Relaxed structures from a DFT study of an O vacancy near the interface of Hf0.5Zr0.5O2/SiO2 on Si(001)

They can include metastable forms and reference structures, such as a clean host or a free molecule. Learned potentials proposed many of the starting structures, and made any amorphous part.

A periodic cell (H4Hf17O129Si122Zr16, charge +1, net moment 1 μB), relaxed in r2SCAN:
288
Lattice="10.8885 0 0 0 10.8885 0 1.0861 -0.355 38.0228" pbc="T T T"
O 8.31 8.183 0.133
O 2.836 2.766 0.179
Si 9.494 9.298 0.193
Si 4.002 3.903 0.299
Si 7.173 7.035 0.338
Si 1.564 1.776 0.424
Si 1.978 7.052 0.35
Si 4.066 9.419 0.375
Si 7.491 1.849 0.579
Si 9.174 3.616 0.589
Si 0.225 8.165 1.533
Si 2.806 0.082 1.601
Si 8.492 0.048 1.675
Si 5.653 2.826 1.669
Si 8.264 5.447 1.711
Si 3.003 5.498 1.74
Si 5.626 8.229 1.676
Si 0.079 2.81 1.867
Si 4.251 1.406 2.963
Si 9.745 6.821 2.957
Si 1.513 9.559 2.979
Si 7.028 9.599 2.994
Si 1.541 4.192 3.077
Si 6.918 4.168 3.128
Si 4.342 6.854 3.097
Si 9.764 1.324 3.18
Si 8.383 8.198 4.35
Si 5.624 0.052 4.359
Si 2.913 2.765 4.38
Si 8.332 2.752 4.423
Si 0.178 5.527 4.429
Si 2.905 8.226 4.374
Si 0.24 -0.024 4.484
Si 5.631 5.511 4.521
Si 4.279 9.576 5.748
Si 1.59 1.397 5.783
Si 6.967 1.396 5.758
Si 4.243 4.114 5.787
Si 9.717 4.121 5.767
Si 1.552 6.876 5.761
Si 7.044 6.871 5.794
Si 9.718 9.524 5.779
Si 8.347 0.028 7.106
Si 5.625 2.758 7.134
Si 11.088 2.756 7.133
Si 2.893 5.5 7.128
Si 5.649 8.222 7.138
Si 2.942 0.045 7.159
Si 8.377 5.479 7.163
Si 11.081 8.188 7.158
Si 4.304 1.406 8.521
Si 9.703 1.385 8.472
Si 1.551 4.14 8.489
Si 6.988 4.107 8.496
Si 4.281 6.835 8.485
Si 9.734 6.833 8.533
Si 1.561 9.553 8.495
Si 7.016 9.575 8.5
Si 11.045 0.003 9.835
Si 2.943 2.808 9.845
Si 5.682 0.05 9.878
Si 8.337 2.73 9.862
Si 5.635 5.47 9.868
Si 11.087 5.467 9.892
Si 2.939 8.203 9.864
Si 8.357 8.201 9.884
Si 1.553 1.399 11.079
Si 9.677 4.105 11.204
Si 1.577 6.842 11.225
Si 6.98 6.836 11.229
Si 4.346 9.552 11.204
Si 7.018 1.38 11.296
Si 4.308 4.126 11.281
Si 9.697 9.558 11.273
Si 2.955 0.102 12.419
Si 11.056 2.674 12.456
Si 2.956 5.535 12.621
Si 8.329 5.477 12.598
Si 11.099 8.192 12.594
Si 8.321 -0.02 12.713
Si 5.669 2.75 12.676
Si 5.675 8.2 12.652
Si 1.526 4.06 13.73
Si 1.662 9.619 13.761
Si 4.273 1.325 13.943
Si 9.78 1.336 13.945
Si 9.727 6.83 13.947
Si 7.006 4.134 14.053
Si 4.247 6.934 14.064
Si 6.998 9.498 14.175
Si 2.622 2.534 15.093
Si 10.936 5.2 15.1
Si 0.554 0.193 15.198
Si 8.723 2.975 15.224
Si 3.272 8.787 15.246
Si 5.839 5.779 15.35
Si 5.091 10.421 15.263
Si 8.243 7.859 15.491
O 1.559 1.408 15.617
O 9.841 4.097 15.687
O 7.054 6.782 15.773
H 0.843 5.832 16.173
O 3.067 3.334 16.429
O 8.181 2.194 16.546
O 11.207 10.257 16.592
H 5.368 -0.029 16.66
O 2.484 8.654 16.701
O 5.103 5.433 16.755
O 8.917 8.105 16.968
Si 1.289 9.367 17.572
O 6.485 3.58 17.889
Si 7.86 2.736 18.047
Si 2.595 3.382 17.984
O 10.04 5.919 17.985
O 1.071 3.98 18.073
Si 5.315 4.664 18.159
Si 9.79 7.506 18.219
O 11.226 8.25 18.244
O 9.233 3.486 18.517
O 2.678 1.896 18.587
O 3.83 4.211 18.66
Si 10.512 4.507 18.66
O 1.99 10.261 18.716
O 7.435 1.537 19.013
O 5.942 5.584 19.329
Si 2.091 0.759 19.564
O 9.003 7.73 19.642
O 0.589 1.259 19.934
O 6.666 10.092 19.997
O 10.757 4.768 20.223
Si 7.541 0.557 20.287
O 9.14 0.255 20.425
Si 6.404 5.21 20.844
O 2.969 0.583 20.9
Si 10.391 1.016 21.082
O 7.858 4.564 21.083
Si 9.23 8.003 21.236
Hf 6.029 8.818 21.342
O 5.33 4.154 21.485
O 6.399 6.684 21.539
O 10.437 8.946 21.532
O 7.118 1.212 21.691
O 3.306 5.738 21.712
Zr 9.752 4.466 21.848
O 10.04 2.406 21.909
O 4.181 8.229 21.944
O 9.368 6.61 22.111
O 7.9 8.607 22.059
O 2.892 3.129 22.207
O 1.587 7.662 22.184
Si 3.936 4.346 22.251
O 11.009 0.261 22.381
Si 3.055 7.161 22.418
O 5.428 10.288 22.606
Hf 3.19 1.034 22.823
Zr 0.712 9.204 23.143
O 11.335 4.779 23.181
O 2.593 9.96 23.306
Zr 7.623 6.646 23.387
Hf 6.612 0.86 23.586
O 4.934 1.958 23.614
O 1.616 1.797 23.769
O 3.876 4.569 23.912
O 6.501 5.014 23.879
Hf 10.455 1.521 23.99
O 8.892 4.864 23.968
O 8.441 1.967 24.056
O 3.375 7.165 24.088
O 5.91 7.61 24.106
Hf 1.877 3.806 24.22
Zr 4.467 9.185 24.155
O 11.509 7.802 24.708
Zr 10.46 6.003 24.794
O 10.653 10.622 24.823
O 8.756 7.454 24.865
O 6.287 10.148 24.927
Hf 5.07 5.921 25.044
O 3.757 0.326 25.081
Zr 7.554 3.611 25.102
O 11.004 3.055 25.312
O 1.423 5.445 25.51
O 6.604 1.678 25.597
Zr 4.565 2.225 25.791
O 2.71 3.002 25.973
O 5.619 4.026 25.992
O 3.733 8.74 26.048
Hf 2.188 7.286 26.053
O 6.732 6.267 26.393
O 3.804 6.01 26.585
O 8.645 9.731 26.637
O 9.801 5.951 26.671
Zr 6.842 10.631 26.822
Hf 8.324 7.571 26.873
O 1.295 9.09 26.904
Hf 10.551 10.426 26.881
Zr 3.06 10.457 26.928
O 1.479 0.772 26.959
O 8.005 3.723 27.018
O 9.936 1.449 27.172
Hf 0.909 2.697 27.204
O 4.717 0.882 27.407
O 6.493 8.801 27.64
Zr 6.509 4.92 27.979
O 1.891 6.792 28.074
O 10.007 7.882 28.113
O 7.267 1.127 28.277
O 10.399 3.888 28.307
O 2.217 3.69 28.448
Hf 8.872 2.483 28.53
O 4.892 3.639 28.499
Zr 3.387 5.4 28.569
O 8.056 6.161 28.629
Hf 9.994 5.846 28.815
O 2.967 9.561 28.821
O 5.211 6.402 28.96
Zr 0.933 8.485 28.996
O 10.735 10.275 28.95
Zr 5.569 1.822 29.309
O 11.715 1.782 29.548
O 7.272 3.456 29.526
Hf 5.752 8.381 29.498
O 5.38 10.487 29.773
O 3.67 1.442 29.983
O 11.167 6.895 30.212
Hf 2.277 2.869 30.313
O 9.186 1.785 30.41
O 7.424 8.307 30.4
O 2.919 5.08 30.488
Hf 3.468 10.286 30.597
Zr 10.773 0.411 30.782
O 9.448 4.703 30.796
O 1.461 9.303 30.892
O 4.43 8.495 31.055
O 9.84 9.08 31.278
O 5.728 2.665 31.364
Zr 7.815 3.298 31.559
O 0.918 3.724 31.67
Si 8.314 8.695 31.675
O 1.951 0.855 31.763
Si 10.461 4.549 32.022
Hf 11.376 7.931 32.085
O 3.351 3.369 32.227
O 2.491 7.172 32.403
O 7.67 9.982 32.41
O 7.261 4.952 32.525
Zr 2.304 5.154 32.478
O 9.965 0.482 32.647
O 8.425 7.362 32.607
Si 4.748 2.697 32.663
O 11.132 5.876 32.688
O 7.656 1.751 32.782
O 3.28 9.895 32.896
Si 8.422 0.371 33.108
Si 2.78 0.529 33.14
O 4.272 1.207 33.1
Hf 4.128 8.07 33.117
O 9.724 3.632 33.167
Si 7.315 6.353 33.341
O 5.867 7.102 33.277
O 11.2 8.751 33.892
O 5.324 3.483 33.971
O 2.657 5.246 34.427
O 1.933 0.803 34.459
O 8.157 0.142 34.707
Si 9.964 3.494 34.817
O 3.512 7.653 34.961
O 11.491 2.937 35.156
O 8.759 2.593 35.381
O 9.69 4.984 35.374
Si 8.559 6.192 35.402
O 9.378 7.589 35.371
Si 10.876 8.2 35.371
O 3.427 2.629 35.491
Si 5.041 2.927 35.48
Si 2.541 6.468 35.486
O 6.141 1.717 35.64
Si 1.921 2.002 35.55
Si 7.739 1.354 35.678
O 1.024 7.001 35.675
O 10.97 9.254 36.648
O 5.379 3.925 36.738
O 7.816 6.129 36.88
O 1.812 1.324 37.026
O 2.856 5.885 36.98
O 8.075 0.872 37.177
H 5.773 9.634 37.174
H 10.77 3.654 37.285
O 4.072 7.912 37.962

A periodic cell (H4Hf17O129Si122Zr16), relaxed in r2SCAN:
288
Lattice="10.8885 0 0 0 10.8885 0 1.0861 -0.355 38.0228" pbc="T T T"
O 2.811 2.731 0.135
O 8.253 8.105 0.122
Si 9.41 9.247 0.229
Si 3.993 3.852 0.298
Si 1.542 1.74 0.403
Si 1.953 7.038 0.385
Si 7.108 6.976 0.363
Si 4.042 9.39 0.401
Si 7.472 1.781 0.55
Si 9.132 3.568 0.573
Si 0.181 8.136 1.529
Si 2.768 0.052 1.597
Si 5.632 2.761 1.64
Si 8.446 0.002 1.693
Si 8.223 5.392 1.705
Si 2.985 5.458 1.726
Si 5.588 8.189 1.697
Si 10.939 2.769 1.837
Si 4.22 1.368 2.963
Si 9.706 6.779 2.954
Si 1.476 9.525 2.981
Si 6.987 9.559 3.018
Si 6.886 4.107 3.121
Si 1.511 4.153 3.064
Si 4.307 6.808 3.111
Si 9.74 1.288 3.174
Si 8.354 8.158 4.348
Si 5.584 0.016 4.363
Si 2.884 2.733 4.366
Si 8.306 2.708 4.414
Si 0.15 5.489 4.414
Si 2.869 8.189 4.368
Si 5.608 5.464 4.513
Si 0.213 10.835 4.481
Si 1.565 1.367 5.781
Si 6.938 1.361 5.759
Si 4.211 4.08 5.786
Si 9.689 4.086 5.762
Si 1.517 6.842 5.758
Si 7.016 6.831 5.793
Si 4.242 9.538 5.752
Si 9.689 9.492 5.778
Si 8.319 -0.004 7.098
Si 5.598 2.727 7.126
Si 11.063 2.727 7.123
Si 2.865 5.471 7.117
Si 5.621 8.187 7.128
Si 2.914 0.015 7.153
Si 8.354 5.447 7.155
Si 11.053 8.158 7.151
Si 4.278 1.378 8.519
Si 9.677 1.357 8.467
Si 1.524 4.114 8.486
Si 6.962 4.079 8.492
Si 4.252 6.806 8.482
Si 9.708 6.805 8.531
Si 1.532 9.525 8.492
Si 6.989 9.545 8.497
Si 11.021 -0.021 9.825
Si 8.314 2.706 9.849
Si 2.92 2.784 9.835
Si 5.659 0.025 9.868
Si 5.611 5.445 9.856
Si 11.064 5.443 9.885
Si 2.916 8.178 9.853
Si 8.333 8.177 9.875
Si 1.527 1.379 11.075
Si 9.652 4.081 11.2
Si 1.554 6.821 11.221
Si 6.955 6.813 11.223
Si 4.32 9.533 11.2
Si 6.997 1.359 11.29
Si 4.285 4.105 11.274
Si 9.674 9.537 11.268
Si 2.933 0.084 12.406
Si 11.033 2.656 12.444
Si 2.937 5.517 12.612
Si 8.306 5.459 12.583
Si 5.652 8.181 12.637
Si 11.081 8.177 12.584
Si 8.303 -0.036 12.704
Si 5.65 2.732 12.663
Si 1.506 4.041 13.723
Si 1.639 9.609 13.762
Si 4.252 1.311 13.932
Si 9.759 1.325 13.946
Si 9.705 6.816 13.937
Si 6.985 4.118 14.049
Si 4.229 6.918 14.061
Si 6.979 9.482 14.163
Si 2.608 2.521 15.079
Si 10.914 5.186 15.08
Si 0.538 0.19 15.187
Si 8.705 2.968 15.214
Si 3.257 8.777 15.233
Si 5.071 10.404 15.246
Si 5.828 5.77 15.333
Si 8.224 7.849 15.476
O 1.546 1.401 15.625
O 9.821 4.09 15.694
O 7.041 6.769 15.781
H 0.818 5.821 16.157
O 3.06 3.326 16.419
H 5.343 -0.046 16.645
O 8.17 2.197 16.554
O 11.192 10.264 16.596
O 5.094 5.427 16.748
O 2.48 8.664 16.706
O 8.901 8.105 16.962
Si 1.28 9.376 17.563
O 6.487 3.593 17.916
Si 7.86 2.745 18.047
Si 2.592 3.387 17.968
O 10.025 5.929 17.998
O 1.07 3.99 18.074
Si 5.309 4.674 18.154
Si 9.78 7.52 18.208
O 11.219 8.257 18.243
O 9.234 3.49 18.53
O 2.668 1.905 18.588
O 3.825 4.213 18.657
Si 10.51 4.516 18.651
O 1.969 10.267 18.726
O 7.439 1.551 19.027
O 5.929 5.606 19.326
Si 2.075 0.77 19.557
O 9.007 7.76 19.644
O 0.574 1.277 19.935
O 6.653 10.12 20.027
O 10.761 4.778 20.22
Si 7.53 0.586 20.307
O 9.125 0.279 20.469
Si 6.402 5.24 20.836
O 2.95 0.607 20.903
Si 10.389 1.045 21.095
O 7.858 4.6 21.091
Si 9.232 8.034 21.234
Hf 6.021 8.84 21.364
O 5.327 4.188 21.486
O 6.394 6.713 21.535
O 10.432 8.98 21.554
O 7.095 1.245 21.708
O 3.299 5.781 21.719
Zr 9.76 4.5 21.841
O 10.045 2.437 21.924
O 4.167 8.267 21.945
O 9.375 6.638 22.109
O 7.9 8.628 22.067
O 2.899 3.163 22.211
Si 3.934 4.388 22.248
O 1.576 7.692 22.213
O 11.022 0.298 22.392
Si 3.05 7.202 22.433
O 5.421 10.313 22.638
Hf 3.19 1.065 22.814
O 11.341 4.81 23.186
Zr 0.71 9.245 23.159
O 2.6 9.998 23.329
Zr 7.627 6.675 23.382
Hf 6.612 0.879 23.606
O 4.928 1.969 23.646
O 1.627 1.829 23.772
O 3.877 4.616 23.906
O 6.501 5.046 23.866
Hf 10.464 1.567 23.998
O 8.898 4.898 23.977
O 8.443 1.993 24.058
O 3.374 7.218 24.106
O 5.909 7.646 24.099
Hf 1.887 3.839 24.225
Zr 4.461 9.226 24.193
O 11.512 7.853 24.738
O 10.661 -0.229 24.823
Zr 10.47 6.041 24.797
O 8.766 7.486 24.855
Hf 5.072 5.953 25.037
O 6.285 10.17 24.958
O 3.753 0.337 25.146
Zr 7.552 3.641 25.081
O 11.027 3.09 25.317
O 1.435 5.487 25.517
O 6.616 1.7 25.613
Zr 4.577 2.225 25.826
O 2.733 3.03 25.967
O 5.626 4.053 25.98
Hf 2.186 7.327 26.079
O 3.746 8.767 26.109
O 6.743 6.296 26.373
O 3.807 6.047 26.581
O 8.664 9.765 26.616
O 9.831 6.012 26.678
Zr 6.856 -0.242 26.849
Hf 8.34 7.6 26.865
Hf 10.565 10.462 26.871
O 1.503 0.796 26.951
O 8.032 3.761 26.99
O 1.303 9.133 26.956
Zr 3.066 10.475 27
O 9.973 1.489 27.156
Hf 0.956 2.734 27.221
O 4.762 0.873 27.439
O 6.563 8.8 27.668
Zr 6.529 4.937 27.948
O 1.921 6.868 28.113
O 9.992 7.931 28.141
O 7.328 1.151 28.281
O 10.434 3.942 28.285
O 2.281 3.76 28.413
Hf 8.915 2.532 28.503
O 4.941 3.624 28.475
Zr 3.38 5.475 28.572
O 8.059 6.182 28.61
Hf 9.996 5.88 28.844
O 5.236 6.395 28.939
O 2.847 9.667 28.978
O 10.643 10.341 28.969
Zr 0.87 8.525 29.072
Zr 5.65 1.887 29.303
O 0.949 1.868 29.443
O 7.319 3.499 29.51
Hf 5.804 8.316 29.507
O 5.455 10.451 29.764
O 3.776 1.482 29.994
O 11.156 6.925 30.214
Hf 2.396 2.938 30.293
O 9.297 1.914 30.387
O 2.986 5.069 30.483
O 7.393 8.107 30.507
Hf 3.653 10.331 30.642
Zr 10.921 0.515 30.698
O 9.541 4.725 30.799
O 0.996 9.379 30.992
O 4.489 8.458 31.062
O 5.829 2.622 31.36
Zr 7.914 3.317 31.54
O 2.014 0.863 31.698
O 1.034 3.697 31.678
Si 10.569 4.518 32.013
Si 7.818 8.454 32.025
O 3.462 3.351 32.225
Hf 11.273 7.882 32.232
O 9.31 7.955 32.216
O 7.571 10.03 32.255
O 7.269 4.999 32.449
O 2.483 7.172 32.366
O 9.952 0.213 32.452
Si 4.831 2.624 32.648
Zr 2.455 5.146 32.559
O 7.786 1.744 32.722
O 11.232 5.81 32.717
O 3.253 9.836 32.826
Si 8.436 0.3 33
O 4.31 1.12 33.009
O 6.753 7.702 33.033
Si 2.791 0.478 33.099
O 9.776 3.581 33.112
Hf 4.117 7.926 33.134
O 4.994 6.078 33.342
Si 6.651 6.071 33.487
O 5.436 3.339 33.976
O 11.271 8.721 34.023
O 1.926 0.809 34.389
O 2.464 5.226 34.514
O 8.191 0.063 34.605
Si 9.942 3.456 34.781
O 3.337 7.675 34.953
O 11.48 2.924 35.132
O 9.234 7.506 35.231
O 8.771 2.495 35.31
O 9.514 4.931 35.285
O 3.456 2.571 35.428
Si 8.368 6.126 35.38
Si 10.742 8.134 35.421
Si 1.924 1.985 35.515
Si 5.083 2.813 35.488
Si 2.404 6.473 35.548
Si 7.777 1.242 35.632
O 6.166 1.583 35.639
O 11.757 6.933 35.814
O 5.414 3.828 36.722
O 10.79 9.217 36.663
O 7.726 6.093 36.895
O 1.813 1.295 36.978
O 2.823 5.885 37.005
O 8.145 0.77 37.123
H 5.763 9.601 37.203
H 10.7 3.613 37.258
O 4.048 7.89 37.965

A periodic cell (H4Hf17O129Si122Zr16, charge +2), relaxed in r2SCAN:
288
Lattice="10.8885 0 0 0 10.8885 0 1.0861 -0.355 38.0228" pbc="T T T"
O 2.927 2.622 0.138
Si 9.57 9.056 0.235
Si 4.092 3.757 0.312
Si 1.658 1.637 0.424
Si 2.061 6.922 0.375
Si 4.146 9.293 0.404
Si 7.545 1.653 0.585
Si 7.163 6.778 0.576
Si 9.223 3.412 0.673
Si 0.304 7.994 1.574
Si 2.866 10.829 1.616
Si 5.716 2.649 1.677
Si 3.067 5.34 1.733
Si 8.483 10.687 1.675
Si 8.325 5.22 1.849
Si 5.693 8.148 1.762
Si 0.162 2.623 1.89
Si 4.296 1.267 2.994
Si 9.795 6.68 3.019
Si 1.575 9.422 3.011
Si 1.596 4.046 3.097
Si 4.4 6.688 3.12
Si 7.076 9.464 3.115
Si 9.819 1.111 3.163
Si 6.944 3.952 3.209
Si 8.396 2.549 4.438
Si 2.963 2.632 4.4
Si 8.441 8.05 4.415
Si 2.965 8.078 4.386
Si 5.651 10.82 4.415
Si 0.242 5.376 4.457
Si 0.292 10.71 4.512
Si 5.679 5.356 4.556
Si 1.634 1.267 5.802
Si 7.016 1.254 5.809
Si 4.279 3.979 5.824
Si 9.763 3.965 5.779
Si 1.604 6.743 5.787
Si 7.085 6.723 5.835
Si 4.315 9.435 5.785
Si 9.773 9.389 5.829
Si 8.396 10.781 7.141
Si 0.249 2.626 7.151
Si 5.673 2.635 7.157
Si 8.428 5.334 7.177
Si 2.938 5.373 7.153
Si 0.249 8.054 7.185
Si 5.694 8.091 7.162
Si 2.981 10.808 7.176
Si 4.344 1.288 8.539
Si 9.746 1.269 8.498
Si 1.589 4.021 8.514
Si 7.029 3.988 8.521
Si 4.32 6.716 8.512
Si 1.6 9.437 8.519
Si 7.057 9.451 8.531
Si 9.777 6.705 8.551
Si 11.089 10.78 9.85
Si 5.725 -0.057 9.888
Si 8.38 2.62 9.873
Si 2.988 2.697 9.858
Si 5.679 5.359 9.88
Si 11.129 5.354 9.91
Si 2.982 8.096 9.876
Si 8.403 8.084 9.898
Si 1.589 1.298 11.097
Si 9.708 4.003 11.22
Si 1.614 6.744 11.237
Si 7.016 6.733 11.244
Si 4.378 9.462 11.214
Si 7.057 1.281 11.309
Si 4.349 4.025 11.295
Si 9.738 9.455 11.288
Si 2.997 0.01 12.43
Si 11.087 2.579 12.455
Si 2.998 5.445 12.622
Si 8.365 5.384 12.602
Si 5.707 8.115 12.642
Si 11.145 8.102 12.603
Si 8.363 -0.11 12.716
Si 5.713 2.658 12.684
Si 1.556 3.976 13.72
Si 1.691 9.544 13.783
Si 9.759 6.749 13.949
Si 4.311 1.246 13.954
Si 9.807 1.262 13.96
Si 7.035 4.057 14.068
Si 4.274 6.87 14.06
Si 7.025 9.418 14.165
Si 2.658 2.465 15.079
Si 10.973 5.123 15.086
Si 0.588 0.138 15.196
Si 8.76 2.914 15.226
Si 5.87 5.73 15.325
Si 3.306 8.722 15.26
Si 5.128 10.339 15.266
Si 8.266 7.796 15.465
O 1.603 1.344 15.635
O 9.886 4.025 15.711
O 7.097 6.706 15.791
H 0.888 5.755 16.156
O 3.093 3.304 16.406
O 8.221 2.158 16.576
O 11.233 10.219 16.607
H 5.416 -0.117 16.664
O 5.085 5.434 16.727
O 2.532 8.629 16.74
O 8.94 8.094 16.945
Si 1.319 9.338 17.578
O 6.549 3.656 17.859
Si 7.885 2.763 18.036
Si 2.627 3.366 17.951
O 10.047 5.909 17.967
O 1.105 3.971 18.084
Si 5.326 4.68 18.123
Si 9.809 7.5 18.186
O 11.252 8.224 18.262
O 2.702 1.88 18.563
O 9.264 3.478 18.556
O 3.862 4.184 18.648
Si 10.542 4.507 18.628
O 1.978 10.243 18.754
O 7.388 1.622 19.046
O 5.919 5.621 19.308
Si 2.078 0.77 19.534
O 9.014 7.739 19.619
O 0.581 1.314 19.894
O 6.643 10.165 20.006
O 10.778 4.814 20.201
Si 7.518 0.63 20.292
O 9.117 0.335 20.43
Si 6.364 5.274 20.819
O 2.931 0.642 20.905
Si 10.385 1.099 21.041
O 7.83 4.671 21.12
Si 9.216 8.062 21.195
Hf 5.993 8.875 21.313
O 5.3 4.223 21.488
O 6.328 6.749 21.522
O 10.386 9.049 21.516
O 7.099 1.267 21.712
O 3.275 5.833 21.71
Zr 9.75 4.561 21.792
O 10.028 2.487 21.888
O 4.133 8.331 21.944
O 7.868 8.639 22.017
O 9.376 6.691 22.112
O 2.849 3.227 22.204
Si 3.903 4.437 22.233
O 1.539 7.75 22.173
O 11.026 0.365 22.348
Si 3.011 7.259 22.402
O 5.451 10.324 22.631
Hf 3.126 1.132 22.798
Zr 0.668 9.305 23.103
O 11.299 4.899 23.17
Zr 7.591 6.715 23.326
O 2.561 10.051 23.312
Hf 6.588 0.92 23.588
O 4.907 2.018 23.593
O 1.573 1.914 23.766
Hf 10.418 1.647 23.93
O 3.848 4.659 23.901
O 6.46 5.101 23.88
O 8.399 2.069 24.037
O 8.855 4.954 23.971
O 3.321 7.27 24.085
O 5.869 7.692 24.08
Zr 4.423 9.27 24.139
Hf 1.836 3.921 24.197
O 11.446 7.916 24.695
O 10.582 -0.155 24.762
Zr 10.409 6.106 24.776
O 8.694 7.546 24.826
Hf 5.024 6.028 25.015
O 6.18 10.237 25.006
O 3.671 0.453 25.086
Zr 7.517 3.704 25.055
O 10.961 3.184 25.28
O 1.368 5.565 25.517
O 6.572 1.777 25.596
Zr 4.527 2.32 25.729
O 2.681 3.112 25.946
O 5.584 4.139 26.005
Hf 2.117 7.43 26.024
O 3.68 8.868 26.07
O 6.651 6.434 26.407
O 3.746 6.156 26.556
O 8.569 9.873 26.566
O 9.739 6.114 26.681
Hf 8.276 7.713 26.822
Hf 10.48 10.564 26.788
Zr 6.758 -0.149 26.871
O 1.402 0.901 26.895
O 1.223 9.238 26.889
Zr 2.985 10.597 26.905
O 7.976 3.892 26.984
O 9.885 1.594 27.101
Hf 0.889 2.837 27.168
O 4.683 1 27.396
O 6.6 8.899 27.83
Zr 6.478 5.048 27.925
O 1.812 6.967 28.065
O 9.917 8.056 28.1
O 7.245 1.276 28.261
O 10.361 4.062 28.297
Hf 8.857 2.64 28.441
O 2.22 3.84 28.366
O 4.875 3.829 28.532
Zr 3.289 5.565 28.492
O 7.972 6.34 28.677
Hf 9.92 6.007 28.81
O 2.759 9.823 28.893
O 10.569 10.448 28.903
O 5.123 6.568 28.958
Zr 11.7 8.646 28.999
Zr 5.568 2.03 29.261
O 0.844 1.992 29.397
O 7.272 3.607 29.484
Hf 5.767 8.346 29.587
O 5.413 10.552 29.755
O 3.686 1.637 29.936
O 11.014 7.098 30.206
O 9.212 2.004 30.35
Hf 2.27 3.076 30.273
O 2.744 5.244 30.385
Hf 3.566 10.502 30.532
Zr 10.843 0.6 30.609
O 9.483 4.769 30.946
O 0.956 9.517 30.919
O 4.337 8.626 30.977
O 6.853 7.563 31.165
O 5.818 2.641 31.328
Zr 7.899 3.33 31.463
O 1.89 1.068 31.659
O 0.991 3.82 31.77
O 3.493 3.564 32.084
Si 10.535 4.65 32.156
O 7.045 5.037 32.242
Hf 11.151 8.056 32.167
O 9.773 0.068 32.254
O 9.164 8.01 32.316
Zr 2.452 5.357 32.439
O 4.645 6.31 32.441
Si 6.243 6.367 32.365
O 2.279 7.436 32.403
Si 7.658 8.399 32.45
O 7.341 9.969 32.477
Si 4.794 2.776 32.596
O 7.795 1.78 32.693
O 11.214 6.002 32.714
O 3.151 10.037 32.723
Si 8.364 0.311 32.986
Si 2.697 0.677 33.032
O 4.21 1.298 32.959
Hf 3.906 8.196 33.056
O 9.816 3.838 33.389
O 6.692 7.527 33.489
O 5.397 3.467 33.94
O 11.293 8.998 33.952
O 1.901 0.891 34.382
O 2.615 5.305 34.408
O 8.349 0.201 34.61
O 3.592 7.666 34.925
Si 10.11 3.589 35.01
O 11.614 2.979 35.274
O 9.492 7.588 35.282
Si 10.974 8.349 35.361
O 6.284 1.684 35.534
O 3.539 2.569 35.454
O 8.867 2.67 35.462
Si 5.154 2.878 35.457
Si 2.595 6.497 35.495
Si 7.889 1.367 35.646
Si 2.019 1.99 35.58
O 1.115 7.144 35.682
O 9.99 5.044 35.751
Si 9.279 6.375 36.303
O 5.479 3.821 36.748
O 10.939 9.254 36.73
O 1.933 1.208 36.993
O 2.883 5.85 36.951
O 7.867 5.996 37.013
O 8.186 0.787 37.111
H 5.872 9.494 37.204
H 10.814 3.451 37.374
O 9.693 7.225 37.839
O 4.17 7.772 37.979
